Relaxed point defects in Li6Nb2O7 (P-1)

Each is one defect in a periodic cell, named by the atoms that it adds and removes. Nearby atoms may have rearranged, and its site needn't be the most stable one. Unless it was free, the lattice is the bulk crystal's, which may come from another functional.

Li in place of one O atom (Li37Nb12O41, charge -3), loosely relaxed in r2SCAN:
90
Lattice="5.9267 -5.0995 5.6164 7.2183 -5.0143 -5.5396 2.3148 10.2467 0.1424" pbc="T T T"
O 8.345 0.077 -5.333
O 9.362 2.639 -4.127
Li 7.141 -0.513 -3.717
Li 8.336 4.527 -3.672
O 5.734 -3.775 -3.514
O 6.838 1.37 -3.361
Li 9.316 -3.236 -3.123
Li 4.854 -2.109 -3.056
Li 5.85 2.982 -2.978
Li 11.185 3.098 -2.894
Li 10.545 -1.592 -2.81
Li 7.139 -2.918 -2.423
Li 8.5 2.236 -2.419
O 10.646 -6.283 -2.008
O 6.556 -1.161 -1.997
O 11.994 -1.089 -1.852
O 7.889 3.965 -1.851
Li 10.448 -4.449 -1.567
Li 6.217 0.786 -1.604
Li 11.502 0.771 -1.605
Li 7.451 5.874 -1.554
O 9.252 -2.278 -1.543
O 4.102 -2.459 -1.311
O 5.274 2.739 -1.154
O 10.459 2.774 -1.116
Li 3.449 -0.587 -0.853
Li 8.541 -0.474 -0.852
O 2.691 1.188 -0.86
O 6.72 -3.803 -0.794
Li 13.569 -0.499 -0.76
Li 4.33 4.463 -0.823
Li 12.644 -5.595 -0.687
O 7.849 1.322 -0.714
O 13.043 1.402 -0.708
Li 9.697 4.642 -0.694
O 3.863 6.355 -0.73
O 11.852 -3.818 -0.62
Nb 10.05 -6.937 -0.289
Nb 6.045 -1.856 -0.256
Nb 3.134 8.303 -0.268
Nb 11.059 -1.892 -0.166
Nb 1.927 3.13 -0.166
Nb 7.132 3.296 -0.198
O 9.2 -5.007 0.023
O 5.111 0.037 0.099
O 10.275 0.088 0.067
O 6.319 5.182 0.169
Nb 8.421 -3.016 0.323
Nb 12.379 -8.224 0.394
Nb 4.155 1.96 0.433
Nb 13.365 -3.057 0.531
Li 1.62 0.427 0.495
Nb 9.432 1.975 0.461
Nb 5.432 7.037 0.478
O 2.401 -1.231 0.794
O 11.575 -6.247 0.91
Li 5.929 -4.402 0.949
O 7.629 -1.112 0.864
Li 6.827 0.666 0.95
O 12.692 -1.112 1.034
Li 12.081 0.68 0.978
O 3.585 3.958 0.959
O 8.748 3.951 0.975
Li 2.877 5.715 0.975
Li 10.878 -4.434 1.051
O 4.972 -2.627 1.31
O 6.205 2.545 1.441
O 11.349 2.542 1.469
O 10.192 -2.611 1.6
Li 7.996 -5.681 1.749
Li 4.001 -0.643 1.765
Li 5.237 4.481 1.831
Li 9.133 -0.623 1.918
O 7.601 -3.793 2.027
O 4.661 6.398 2.115
O 8.821 1.329 2.171
O 3.816 1.288 2.289
Li 7.009 -2.045 2.636
Li 7.966 2.999 2.635
Li 4.412 -2.864 3.133
Li 9.223 -2.938 3.162
Li 5.453 2.183 3.189
Li 10.545 2.188 3.2
O 8.533 -1.205 3.647
Li 7.053 -4.391 3.745
O 9.744 3.875 3.674
Li 8.199 0.676 3.967
O 6.009 -2.431 4.216
O 7.214 2.573 4.399
O 8.155 5.098 5.596

Li in place of one O atom (Li37Nb12O41, charge +2, atomic moments summing to 0.9 μB), loosely relaxed in r2SCAN:
90
Lattice="5.9267 -5.0995 5.6164 7.2183 -5.0143 -5.5396 2.3148 10.2467 0.1424" pbc="T T T"
O 8.377 0.082 -5.401
O 9.383 2.61 -4.135
Li 7.116 -0.571 -3.727
Li 8.364 4.511 -3.662
O 5.625 -3.796 -3.571
O 6.778 1.349 -3.424
Li 4.665 -2.115 -3.139
Li 11.125 3.05 -2.953
Li 8.931 -3.07 -2.908
Li 6.107 3.095 -2.898
Li 10.531 -1.706 -2.819
Li 6.801 -2.959 -2.452
Li 8.68 2.256 -2.34
O 10.752 -6.239 -1.989
O 6.625 -1.169 -1.944
O 7.789 3.922 -1.876
O 11.969 -1.111 -1.84
Li 10.422 -4.371 -1.627
Li 6.286 0.772 -1.638
Li 11.471 0.818 -1.595
Li 7.369 5.829 -1.562
O 4.105 -2.465 -1.294
O 9.343 -2.31 -1.276
O 5.244 2.681 -1.185
O 10.446 2.759 -1.153
Li 3.384 -0.604 -0.897
Li 12.581 -5.587 -0.752
O 6.686 -3.81 -0.806
Li 8.539 -0.506 -0.806
Li 13.624 -0.449 -0.77
O 2.717 1.262 -0.812
Li 4.498 4.547 -0.788
O 11.933 -3.738 -0.723
O 7.88 1.303 -0.695
O 13.048 1.406 -0.71
Li 9.686 4.608 -0.744
O 3.885 6.436 -0.688
Nb 10.023 -6.917 -0.352
Nb 5.988 -1.83 -0.263
Nb 2.014 3.237 -0.284
Nb 3.077 8.394 -0.281
Nb 11.185 -1.79 -0.167
Nb 7.155 3.239 -0.192
O 9.158 -5.012 -0.036
O 10.338 0.096 0.138
O 5.098 0.015 0.181
O 6.291 5.153 0.167
Nb 12.34 -8.221 0.4
Nb 8.285 -3.138 0.36
Nb 4.267 1.914 0.438
Nb 9.474 1.965 0.488
Nb 5.499 6.964 0.509
Nb 13.443 -3.121 0.566
Li 1.762 0.465 0.7
O 2.387 -1.329 0.761
O 11.532 -6.256 0.886
Li 5.839 -4.48 0.938
O 7.579 -1.177 0.886
O 3.546 3.899 0.941
Li 10.887 -4.427 0.963
O 12.751 -1.131 0.994
Li 6.912 0.635 1.014
Li 12.109 0.719 1.041
O 8.734 3.93 0.965
Li 2.921 5.742 1.015
O 4.958 -2.688 1.312
O 10.139 -2.562 1.377
O 6.123 2.498 1.426
O 11.328 2.587 1.455
Li 8.017 -5.762 1.734
Li 3.926 -0.667 1.758
Li 9.156 -0.616 1.83
Li 5.226 4.456 1.843
O 7.586 -3.808 2.007
O 3.3 1.302 2.036
O 4.663 6.354 2.11
O 8.781 1.325 2.163
Li 6.964 -2.043 2.612
Li 8.075 3.056 2.647
Li 4.416 -2.878 3.14
Li 9.479 -2.889 3.184
Li 10.564 2.196 3.228
Li 5.674 2.26 3.286
O 8.569 -1.215 3.632
O 9.768 3.909 3.687
Li 7.101 -4.361 3.801
Li 8.241 0.74 3.95
O 6.08 -2.435 4.311
O 7.253 2.657 4.399
O 8.215 5.101 5.667

Nb in place of one Li atom (Li35Nb13O42, charge +2), loosely relaxed in r2SCAN:
90
Lattice="5.9267 -5.0995 5.6164 7.2183 -5.0143 -5.5396 2.3148 10.2467 0.1424" pbc="T T T"
O 9.346 2.599 -4.141
O 8.197 -2.32 -3.969
Li 8.303 4.463 -3.666
O 5.652 -3.843 -3.564
Li 7.171 -0.646 -3.649
O 6.88 1.309 -3.442
Li 4.888 -2.118 -3.028
Li 10.042 -1.965 -2.953
Li 6.053 2.999 -2.99
Li 11.252 3.088 -2.873
Li 7.431 -2.817 -2.326
Li 8.651 2.234 -2.337
O 10.725 -6.236 -1.925
O 6.647 -1.15 -1.882
O 11.829 -1.103 -1.88
O 7.84 3.918 -1.884
Li 10.3 -4.305 -1.563
Li 6.258 0.791 -1.619
Li 11.526 0.876 -1.626
Li 7.464 5.871 -1.59
O 4.143 -2.47 -1.287
O 9.315 -2.313 -1.168
O 5.308 2.641 -1.235
O 10.491 2.751 -1.124
O 2.734 1.161 -0.957
Li 3.463 -0.618 -0.934
Li 4.462 4.477 -0.857
Li 12.469 -5.596 -0.834
O 6.738 -3.803 -0.786
Li 8.348 -0.517 -0.838
Li 9.638 4.604 -0.751
Li 13.662 -0.498 -0.743
O 7.87 1.319 -0.698
O 3.883 6.362 -0.717
O 11.942 -3.583 -0.572
O 13.072 1.408 -0.607
Nb 10.011 -6.891 -0.262
Nb 2.008 3.149 -0.28
Nb 3.203 8.324 -0.312
Nb 5.984 -1.87 -0.217
Nb 10.997 -1.63 -0.239
Nb 7.113 3.253 -0.212
O 9.164 -5.036 0.057
O 10.293 0.107 0.125
O 1.212 5.143 0.067
O 6.28 5.135 0.133
O 5.119 -0.002 0.174
Nb 12.42 -8.209 0.443
Nb 4.22 1.886 0.431
Nb 13.636 -3.266 0.529
Nb 8.259 -3.171 0.487
Nb 9.425 2.008 0.497
Nb 5.456 6.999 0.481
O 2.463 -1.235 0.804
O 11.569 -6.241 0.899
Li 5.754 -4.5 0.923
O 12.684 -1.296 0.87
O 7.571 -1.184 0.924
Nb 1.775 0.84 0.948
O 3.592 3.832 0.897
Li 10.974 -4.358 1.046
Li 6.883 0.646 1.018
O 8.712 3.938 0.962
Li 3.07 5.664 1.026
Li 12.221 0.763 1.108
O 4.955 -2.673 1.341
O 10.16 -2.551 1.407
O 6.156 2.501 1.447
O 11.336 2.571 1.48
Li 7.995 -5.789 1.762
Li 4.063 -0.704 1.822
Li 5.166 4.407 1.823
Li 9.111 -0.629 1.902
O 7.487 -3.848 2.052
O 8.793 1.311 2.15
O 4.653 6.371 2.11
O 3.466 1.237 2.224
Li 7.907 2.973 2.612
Li 7.01 -2.012 2.676
Li 4.423 -2.884 3.175
Li 5.442 2.223 3.222
Li 10.616 2.158 3.22
Li 9.583 -2.812 3.258
O 8.649 -1.207 3.617
O 9.83 3.866 3.678
Li 7.061 -4.442 3.783
Li 8.305 0.668 3.903
O 6.021 -2.34 4.294
O 7.243 2.657 4.402
O 8.263 5.132 5.616

Nb in place of one Li atom (Li35Nb13O42, charge +4), loosely relaxed in r2SCAN:
90
Lattice="5.9267 -5.0995 5.6164 7.2183 -5.0143 -5.5396 2.3148 10.2467 0.1424" pbc="T T T"
O 9.353 2.583 -4.134
O 8.186 -2.394 -3.994
Li 7.205 -0.659 -3.68
Li 8.322 4.476 -3.669
O 5.604 -3.842 -3.553
O 6.868 1.316 -3.462
Li 4.832 -2.117 -3.072
Li 10.044 -1.956 -2.965
Li 6.108 3.035 -2.985
Li 11.232 3.09 -2.861
Li 7.53 -2.748 -2.257
Li 8.687 2.238 -2.323
O 10.709 -6.244 -1.91
O 6.644 -1.105 -1.9
O 11.808 -1.099 -1.908
O 7.91 3.954 -1.864
Li 6.301 0.86 -1.683
Li 10.367 -4.311 -1.567
Li 11.488 0.879 -1.627
Li 7.478 5.893 -1.568
O 4.201 -2.41 -1.279
O 5.324 2.672 -1.258
O 9.332 -2.355 -1.166
Li 3.293 -0.612 -1.086
O 10.477 2.711 -1.13
O 2.756 1.198 -0.972
Li 4.475 4.51 -0.877
Li 12.478 -5.626 -0.825
Li 8.347 -0.544 -0.841
Li 9.588 4.577 -0.788
O 6.804 -3.622 -0.664
Li 13.686 -0.498 -0.731
O 7.854 1.32 -0.687
O 3.894 6.38 -0.721
O 11.942 -3.576 -0.566
O 13.05 1.354 -0.606
Nb 10.018 -6.972 -0.267
Nb 5.82 -1.702 -0.281
Nb 11.018 -1.626 -0.289
Nb 2.002 3.153 -0.296
Nb 3.192 8.341 -0.283
Nb 7.116 3.276 -0.22
O 9.17 -5.035 0.08
O 10.261 0.067 0.143
O 1.193 5.139 0.058
O 6.304 5.181 0.105
O 5.123 0.013 0.165
Nb 4.237 1.934 0.419
Nb 12.311 -8.207 0.455
Nb 8.424 -3.328 0.549
Nb 13.647 -3.261 0.52
Nb 9.415 2.007 0.493
Nb 5.438 6.997 0.515
O 7.526 -1.385 0.805
O 2.503 -1.231 0.791
O 11.566 -6.258 0.908
Li 5.779 -4.451 0.938
O 12.661 -1.302 0.87
O 3.579 3.856 0.876
Nb 1.894 0.831 0.964
O 8.717 3.944 0.958
Li 3.05 5.67 1.02
Li 11.109 -4.373 1.115
Li 6.965 0.704 1.074
Li 12.165 0.713 1.141
O 4.969 -2.632 1.335
O 10.107 -2.606 1.402
O 6.163 2.538 1.442
O 11.305 2.572 1.49
Li 7.963 -5.861 1.805
Li 5.18 4.404 1.809
Li 4.056 -0.719 1.877
Li 9.07 -0.65 1.874
O 7.518 -3.892 2.066
O 8.722 1.284 2.126
O 4.672 6.373 2.124
O 3.522 1.247 2.229
Li 6.942 -2.079 2.635
Li 7.859 2.975 2.6
Li 4.415 -2.909 3.166
Li 10.517 2.118 3.201
Li 5.433 2.205 3.201
Li 9.61 -2.783 3.287
O 8.6 -1.215 3.586
O 9.864 3.876 3.721
Li 7.03 -4.407 3.823
Li 8.294 0.66 3.904
O 6.023 -2.417 4.326
O 7.245 2.686 4.413
O 5.982 -5.087 5.56

Nb in place of one Li atom (Li35Nb13O42, charge -2), loosely relaxed in r2SCAN:
90
Lattice="5.9267 -5.0995 5.6164 7.2183 -5.0143 -5.5396 2.3148 10.2467 0.1424" pbc="T T T"
O 7.25 -4.999 -5.503
O 9.388 2.588 -4.153
O 8.17 -2.622 -4.035
Li 7.211 -0.565 -3.664
Li 8.381 4.519 -3.652
O 5.634 -3.788 -3.503
O 6.9 1.322 -3.44
Nb 10.027 -1.954 -3.21
Li 4.884 -2.079 -2.997
Li 6.039 2.972 -2.997
Li 11.224 3.065 -2.875
Li 8.547 2.108 -2.457
Li 7.257 -2.972 -2.416
O 11.632 -1.163 -2.039
O 10.701 -6.314 -1.942
O 6.62 -1.199 -1.935
O 7.925 3.912 -1.88
Li 10.269 -4.406 -1.579
Li 6.284 0.776 -1.639
Li 11.431 0.796 -1.592
Li 7.44 5.861 -1.555
O 4.128 -2.403 -1.261
O 5.339 2.649 -1.254
O 9.268 -2.454 -1.199
O 10.483 2.734 -1.12
Li 4.459 4.509 -0.944
Li 12.548 -5.591 -0.798
Li 3.406 -0.535 -0.789
Li 8.544 -0.527 -0.828
O 3.876 6.419 -0.769
O 6.706 -3.83 -0.745
O 11.864 -3.797 -0.745
O 2.721 1.304 -0.714
O 7.864 1.274 -0.681
Li 9.687 4.583 -0.691
Li 13.779 -0.418 -0.594
O 13.05 1.334 -0.606
Nb 10.023 -6.946 -0.257
Nb 6.009 -1.839 -0.211
Nb 1.986 3.256 -0.204
Nb 7.164 3.257 -0.241
Nb 3.163 8.361 -0.223
Nb 11.181 -1.839 -0.14
O 9.148 -5.064 0.089
O 6.338 5.173 0.096
O 5.151 0.014 0.197
O 10.319 0.08 0.166
Nb 12.33 -8.209 0.427
Nb 13.406 -3.066 0.433
Nb 8.28 -3.157 0.457
Nb 4.276 1.979 0.49
Nb 9.443 1.963 0.475
Nb 5.426 7.039 0.467
O 3.752 4.083 0.748
O 2.428 -1.25 0.833
O 11.599 -6.249 0.926
Li 5.757 -4.485 0.901
O 7.604 -1.174 0.939
Li 1.788 0.557 0.938
Li 2.856 5.766 0.923
Li 10.95 -4.431 1.002
O 12.733 -1.089 1.013
Li 6.91 0.646 1.006
O 8.73 3.936 0.985
Li 12.098 0.709 1.092
O 4.975 -2.668 1.332
O 6.173 2.51 1.446
O 10.172 -2.639 1.455
O 11.325 2.547 1.507
Li 7.991 -5.747 1.791
Li 3.994 -0.709 1.801
Li 5.254 4.513 1.786
Li 9.173 -0.604 1.872
O 7.573 -3.822 2.104
O 3.407 1.099 2.169
O 8.761 1.338 2.168
O 4.793 6.396 2.167
Li 7.999 3.043 2.626
Li 7.084 -2.021 2.715
Li 4.334 -2.951 3.117
Li 10.538 2.233 3.226
Li 9.539 -2.831 3.277
Li 5.592 2.317 3.263
O 8.696 -1.181 3.628
O 9.823 3.956 3.738
Li 7.114 -4.359 3.904
Li 8.259 0.67 3.928
O 6.052 -2.45 4.306
O 7.203 2.835 4.336
O 7.06 0.068 5.551

Nb in place of one Li atom (Li35Nb13O42, charge -4), loosely relaxed in r2SCAN:
90
Lattice="5.9267 -5.0995 5.6164 7.2183 -5.0143 -5.5396 2.3148 10.2467 0.1424" pbc="T T T"
O 7.223 -5.021 -5.509
O 9.346 2.588 -4.166
O 8.184 -2.686 -4.059
Li 8.343 4.495 -3.662
Li 7.308 -0.57 -3.648
O 5.631 -3.806 -3.496
O 6.858 1.31 -3.454
Nb 10.071 -1.89 -3.184
Li 5.92 2.931 -3.052
Li 4.991 -2.071 -2.955
Li 11.219 3.054 -2.862
Li 8.511 2.056 -2.487
Li 7.413 -2.936 -2.355
O 11.693 -1.145 -2.072
O 10.689 -6.323 -1.934
O 6.625 -1.185 -1.937
O 7.983 3.92 -1.863
Li 10.245 -4.429 -1.62
Li 6.251 0.777 -1.631
Li 11.418 0.753 -1.617
Li 7.495 5.872 -1.541
O 9.18 -2.5 -1.343
O 4.144 -2.39 -1.266
O 5.364 2.684 -1.252
O 10.493 2.738 -1.101
Li 8.529 -0.496 -0.965
Li 4.447 4.513 -0.969
Li 12.543 -5.61 -0.794
Li 3.444 -0.523 -0.761
O 3.897 6.417 -0.803
O 6.73 -3.817 -0.726
O 11.797 -3.818 -0.744
O 2.715 1.292 -0.701
O 7.84 1.297 -0.696
Li 13.688 -0.463 -0.591
O 13.037 1.313 -0.605
Li 9.714 4.619 -0.643
Nb 10.041 -6.958 -0.225
Nb 6.059 -1.853 -0.202
Nb 11.028 -1.928 -0.164
Nb 2.013 3.276 -0.176
Nb 7.167 3.281 -0.249
Nb 3.167 8.342 -0.212
O 9.186 -5.067 0.137
O 10.267 0.055 0.143
O 6.366 5.194 0.094
O 5.171 0.028 0.178
Nb 12.328 -8.23 0.447
Nb 13.34 -3.066 0.426
Nb 8.396 -3.08 0.451
Nb 4.28 2.014 0.479
Nb 9.433 1.961 0.462
Nb 5.425 7.058 0.454
O 3.786 4.117 0.723
O 2.422 -1.237 0.837
Li 5.865 -4.426 0.947
O 7.63 -1.138 0.947
Li 1.805 0.581 0.943
O 11.624 -6.265 0.951
O 12.682 -1.118 1.018
Li 6.903 0.659 0.985
Li 12.051 0.658 1.043
O 8.747 3.945 0.984
Li 2.791 5.737 0.993
Li 10.952 -4.465 1.071
O 4.981 -2.622 1.342
O 6.209 2.525 1.446
O 11.318 2.503 1.498
O 10.218 -2.687 1.62
Li 7.973 -5.68 1.805
Li 4.006 -0.704 1.796
Li 5.269 4.54 1.782
Li 9.166 -0.592 1.886
O 7.567 -3.816 2.121
O 3.43 1.098 2.147
O 8.755 1.348 2.161
O 4.842 6.417 2.183
Li 8.018 3.059 2.64
Li 7.069 -2.051 2.716
Li 4.272 -2.976 3.099
Li 5.595 2.335 3.235
Li 10.561 2.263 3.226
Li 9.45 -2.863 3.3
O 8.69 -1.169 3.624
O 9.771 3.949 3.717
Li 7.114 -4.355 3.893
Li 8.245 0.679 3.935
O 6.051 -2.461 4.329
O 7.171 2.809 4.351
O 7.025 0.102 5.463

Nb in place of one Li atom (Li35Nb13O42, charge +3, atomic moments summing to 0.9 μB), loosely relaxed in r2SCAN:
90
Lattice="5.9267 -5.0995 5.6164 7.2183 -5.0143 -5.5396 2.3148 10.2467 0.1424" pbc="T T T"
O 9.334 2.6 -4.146
O 8.201 -2.292 -3.953
Li 8.298 4.447 -3.66
O 5.677 -3.858 -3.553
Li 7.144 -0.647 -3.649
O 6.864 1.304 -3.454
Li 4.878 -2.135 -3.034
Li 10.048 -1.961 -2.966
Li 6.049 3.002 -2.995
Li 11.228 3.082 -2.891
Li 7.456 -2.8 -2.305
Li 8.648 2.222 -2.338
O 10.714 -6.217 -1.924
O 6.628 -1.143 -1.874
O 11.834 -1.095 -1.885
O 7.835 3.913 -1.881
Li 10.309 -4.274 -1.57
Li 6.277 0.795 -1.636
Li 11.543 0.884 -1.62
Li 7.458 5.877 -1.582
O 4.147 -2.483 -1.278
O 9.315 -2.319 -1.17
O 5.306 2.628 -1.225
O 10.497 2.777 -1.121
Li 3.437 -0.647 -0.968
O 2.776 1.181 -0.964
Li 4.463 4.473 -0.859
Li 12.441 -5.583 -0.833
O 6.733 -3.795 -0.774
Li 8.346 -0.516 -0.847
Li 13.664 -0.476 -0.752
Li 9.606 4.612 -0.761
O 7.877 1.321 -0.697
O 3.886 6.352 -0.722
O 11.94 -3.58 -0.571
O 13.085 1.487 -0.571
Nb 9.954 -6.845 -0.278
Nb 1.966 3.153 -0.298
Nb 3.208 8.306 -0.319
Nb 5.979 -1.88 -0.215
Nb 11 -1.623 -0.248
Nb 7.12 3.255 -0.214
O 9.151 -5.037 0.051
O 10.301 0.117 0.119
O 1.195 5.137 0.064
O 6.279 5.123 0.147
O 5.112 -0.001 0.199
Nb 4.277 1.843 0.433
Nb 12.509 -8.258 0.492
Nb 13.629 -3.257 0.526
Nb 8.258 -3.158 0.491
Nb 9.424 2 0.511
Nb 5.455 6.988 0.492
O 2.442 -1.237 0.805
O 3.588 3.799 0.845
O 11.535 -6.291 0.872
Li 5.75 -4.5 0.948
O 12.689 -1.297 0.86
O 7.571 -1.189 0.924
Nb 1.776 0.855 0.932
Li 6.923 0.643 1.041
O 8.703 3.932 0.973
Li 3.067 5.649 1.02
Li 10.988 -4.352 1.061
Li 12.231 0.78 1.104
O 4.95 -2.664 1.355
O 10.159 -2.545 1.402
O 6.133 2.48 1.437
O 11.328 2.576 1.479
Li 7.986 -5.794 1.771
Li 4.046 -0.72 1.827
Li 5.156 4.403 1.814
Li 9.121 -0.639 1.903
O 7.496 -3.846 2.055
O 8.769 1.303 2.145
O 4.628 6.362 2.106
O 3.471 1.242 2.214
Li 7.907 2.976 2.617
Li 7 -2.003 2.668
Li 4.44 -2.858 3.207
Li 9.585 -2.822 3.238
Li 10.627 2.144 3.227
Li 5.47 2.235 3.24
O 8.654 -1.222 3.622
O 9.86 3.861 3.69
Li 7.089 -4.468 3.773
Li 8.301 0.663 3.903
O 6.038 -2.292 4.32
O 7.243 2.65 4.399
O 5.964 -5.11 5.428

Nb in place of one Li atom (Li35Nb13O42, charge +5, atomic moments summing to 0.9 μB), loosely relaxed in r2SCAN:
90
Lattice="5.9267 -5.0995 5.6164 7.2183 -5.0143 -5.5396 2.3148 10.2467 0.1424" pbc="T T T"
O 9.35 2.586 -4.147
O 8.187 -2.405 -4.003
Li 7.204 -0.67 -3.69
Li 8.313 4.471 -3.666
O 5.599 -3.849 -3.563
O 6.864 1.312 -3.454
Li 4.809 -2.124 -3.084
Li 10.059 -1.943 -2.963
Li 6.096 3.042 -2.983
Li 11.221 3.084 -2.876
Li 7.566 -2.745 -2.252
Li 8.712 2.248 -2.314
O 10.713 -6.249 -1.914
O 6.651 -1.102 -1.907
O 11.805 -1.101 -1.902
O 7.898 3.96 -1.857
Li 6.302 0.863 -1.68
Li 10.371 -4.315 -1.561
Li 11.473 0.883 -1.623
Li 7.509 5.9 -1.588
O 4.198 -2.416 -1.272
O 5.326 2.666 -1.255
O 9.332 -2.347 -1.167
Li 3.293 -0.619 -1.086
O 10.47 2.708 -1.135
O 2.758 1.205 -0.974
Li 4.443 4.5 -0.895
Li 12.482 -5.624 -0.828
Li 8.361 -0.536 -0.831
Li 13.631 -0.494 -0.758
Li 9.593 4.578 -0.79
O 6.801 -3.617 -0.667
O 7.86 1.321 -0.682
O 3.909 6.447 -0.687
O 11.947 -3.575 -0.566
O 13.047 1.361 -0.615
Nb 10.003 -6.965 -0.281
Nb 5.84 -1.7 -0.303
Nb 11.015 -1.633 -0.28
Nb 2.003 3.149 -0.301
Nb 3.127 8.401 -0.317
Nb 7.117 3.259 -0.226
O 9.164 -5.028 0.073
O 1.191 5.142 0.055
O 6.309 5.193 0.127
O 5.118 0 0.174
O 10.27 0.066 0.155
Nb 4.252 1.925 0.417
Nb 12.297 -8.211 0.46
Nb 8.426 -3.319 0.542
Nb 13.624 -3.264 0.544
Nb 9.422 2.008 0.502
Nb 5.513 6.938 0.544
O 7.519 -1.385 0.811
O 2.46 -1.292 0.769
O 11.56 -6.266 0.902
O 12.658 -1.307 0.868
O 3.582 3.857 0.862
Li 5.832 -4.452 0.965
Nb 1.923 0.827 0.976
O 8.719 3.938 0.958
Li 3.049 5.683 1.022
Li 11.097 -4.386 1.115
Li 6.966 0.694 1.084
Li 12.149 0.708 1.141
O 4.947 -2.652 1.333
O 10.106 -2.611 1.401
O 6.16 2.54 1.445
O 11.299 2.576 1.485
Li 7.974 -5.856 1.793
Li 5.164 4.377 1.83
Li 4.053 -0.74 1.872
Li 9.079 -0.644 1.877
O 7.516 -3.887 2.061
O 8.728 1.291 2.136
O 4.669 6.361 2.119
O 3.522 1.245 2.233
Li 6.965 -2.065 2.64
Li 7.835 2.972 2.578
Li 4.434 -2.904 3.184
Li 10.523 2.132 3.204
Li 5.418 2.192 3.199
Li 9.613 -2.789 3.287
O 8.621 -1.202 3.6
O 9.855 3.898 3.714
Li 7.034 -4.377 3.813
Li 8.294 0.672 3.91
O 6.038 -2.427 4.336
O 7.263 2.712 4.418
O 5.973 -5.095 5.555

Nb in place of one Li atom (Li35Nb13O42, charge -1, atomic moments summing to 0.5 μB), loosely relaxed in r2SCAN:
90
Lattice="5.9267 -5.0995 5.6164 7.2183 -5.0143 -5.5396 2.3148 10.2467 0.1424" pbc="T T T"
O 7.248 -5 -5.485
O 9.378 2.576 -4.165
O 8.166 -2.601 -4.031
Li 7.225 -0.57 -3.656
Li 8.388 4.522 -3.661
O 5.621 -3.791 -3.512
O 6.857 1.346 -3.46
Nb 9.993 -1.927 -3.206
Li 4.87 -2.079 -3.005
Li 6.092 3.031 -2.955
Li 11.249 3.062 -2.865
Li 7.222 -2.975 -2.432
Li 8.603 2.095 -2.427
O 11.667 -1.197 -2.001
O 10.706 -6.311 -1.937
O 6.609 -1.198 -1.938
O 7.902 3.9 -1.895
Li 10.275 -4.401 -1.578
Li 6.265 0.781 -1.624
Li 11.423 0.793 -1.609
Li 7.436 5.858 -1.565
O 4.113 -2.389 -1.266
O 5.34 2.649 -1.257
O 9.283 -2.441 -1.177
O 10.475 2.72 -1.121
Li 8.534 -0.512 -0.873
Li 4.459 4.512 -0.94
Li 12.541 -5.6 -0.805
O 6.706 -3.828 -0.756
Li 3.422 -0.528 -0.778
O 3.879 6.421 -0.759
O 11.868 -3.768 -0.709
O 2.722 1.291 -0.708
O 7.856 1.286 -0.678
Li 9.693 4.584 -0.701
Li 13.794 -0.419 -0.595
O 13.052 1.326 -0.609
Nb 10.027 -6.953 -0.259
Nb 5.998 -1.829 -0.219
Nb 11.155 -1.816 -0.153
Nb 2 3.242 -0.208
Nb 7.159 3.255 -0.243
Nb 3.177 8.363 -0.216
O 9.15 -5.062 0.08
O 6.335 5.172 0.079
O 5.153 0.013 0.194
O 10.326 0.074 0.171
Nb 12.33 -8.2 0.434
Nb 8.266 -3.161 0.441
Nb 13.442 -3.108 0.465
Nb 4.273 1.988 0.498
Nb 9.439 1.97 0.482
Nb 5.437 7.032 0.466
O 3.746 4.075 0.74
O 2.427 -1.25 0.843
O 11.597 -6.247 0.92
Li 5.743 -4.487 0.886
O 7.597 -1.178 0.922
Li 10.917 -4.447 0.983
O 12.734 -1.121 0.982
Li 1.792 0.557 0.953
Li 6.907 0.645 1.001
O 8.727 3.941 0.976
Li 2.884 5.746 0.984
Li 12.114 0.714 1.094
O 4.985 -2.672 1.327
O 10.187 -2.588 1.41
O 6.171 2.54 1.436
O 11.316 2.554 1.502
Li 7.99 -5.751 1.786
Li 4.002 -0.702 1.807
Li 5.253 4.504 1.781
Li 9.152 -0.597 1.87
O 7.61 -3.815 2.114
O 3.464 1.12 2.19
O 8.744 1.34 2.161
O 4.795 6.389 2.161
Li 7.078 -2.02 2.71
Li 8.009 3.052 2.651
Li 4.353 -2.948 3.119
Li 10.551 2.24 3.237
Li 5.573 2.256 3.235
Li 9.551 -2.821 3.268
O 8.69 -1.184 3.623
O 9.761 3.946 3.72
Li 7.111 -4.357 3.904
Li 8.269 0.666 3.935
O 6.049 -2.463 4.299
O 7.169 2.775 4.381
O 7.05 0.065 5.555
